Relaxed structures: R-3m RbErS2(0001) on P-3m1 MgI2(0001)

2 cells of RbErS2(0001) on 2 of MgI2(0001), with [11-20] along [11-20]; the film is strained by +3.9% and +3.9% in the plane and −2.9% along its normal. The learned potential PET-MAD placed the film on the substrate, for up to three pairs of terminations. DFT then relaxed up to 6 Å on each side of the interface, with the rest of the substrate held and the rest of the film rigid, and the same atoms of each slab alone.

The interface (6 Er, 12 I, 6 Mg, 6 Rb and 12 S atoms), relaxed in r2SCAN+rVV10:
42
Lattice="4.1553 0 0 0 7.1972 0 0 0 56" pbc="T T F"
I 2.075 1.196 7.161
I 4.152 4.794 7.161
Mg 2.073 3.593 8.815
Mg 4.15 7.192 8.815
I 4.151 2.395 10.475
I 2.073 5.993 10.475
I 2.078 1.2 13.996
I 0 4.798 13.996
Mg 0 0 15.661
Mg 2.078 3.599 15.661
I 0 2.399 17.327
I 2.078 5.998 17.327
I 2.079 1.218 20.823
I 0.002 4.811 20.84
Mg 0.002 0.028 22.48
Mg 2.079 3.604 22.516
I 0.002 2.401 24.181
I 2.079 6.03 24.16
Rb 0.002 4.839 27.217
S 0.001 2.463 29.187
S 2.079 6.05 29.167
Er 0.002 0.091 30.549
Er 2.079 3.627 30.596
S 2.079 1.242 31.972
S 0.001 4.871 31.97
Rb 0.001 2.457 34.279
Rb 2.079 6.055 34.279
S 0 0.059 36.578
S 2.078 3.658 36.578
Er 2.079 1.257 37.974
Er 0.001 4.855 37.974
S 0.001 2.457 39.369
S 2.079 6.056 39.369
Rb 0.001 0.058 41.667
Rb 2.079 3.656 41.667
S 2.077 1.277 43.953
S 4.154 4.838 43.952
Er 4.155 2.435 45.422
Er 2.076 6.082 45.364
S 0.002 0.043 46.798
S 2.078 3.675 46.835
Rb 0 4.89 48.844

The strained slab of R-3m RbErS2(0001) alone (6 Er, 6 Rb and 12 S atoms), relaxed in r2SCAN+rVV10:
24
Lattice="4.1553 0 0 0 7.1972 0 0 0 35.84" pbc="T T F"
Rb 0 4.83 7.136
S 0.001 2.47 9.134
S 2.078 6.043 9.099
Er 0.001 0.09 10.487
Er 2.078 3.629 10.539
S 2.078 1.24 11.911
S 0 4.876 11.914
Rb 0 2.459 14.226
Rb 2.078 6.057 14.226
S 4.155 0.061 16.525
S 2.077 3.66 16.525
Er 2.078 1.259 17.921
Er 0 4.857 17.921
S 0 2.459 19.316
S 2.078 6.058 19.316
Rb 0 0.059 21.614
Rb 2.078 3.658 21.614
S 2.076 1.279 23.9
S 4.154 4.84 23.899
Er 2.076 6.084 25.311
Er 4.154 2.437 25.369
S 0.001 0.045 26.745
S 2.077 3.677 26.782
Rb 4.155 4.892 28.791
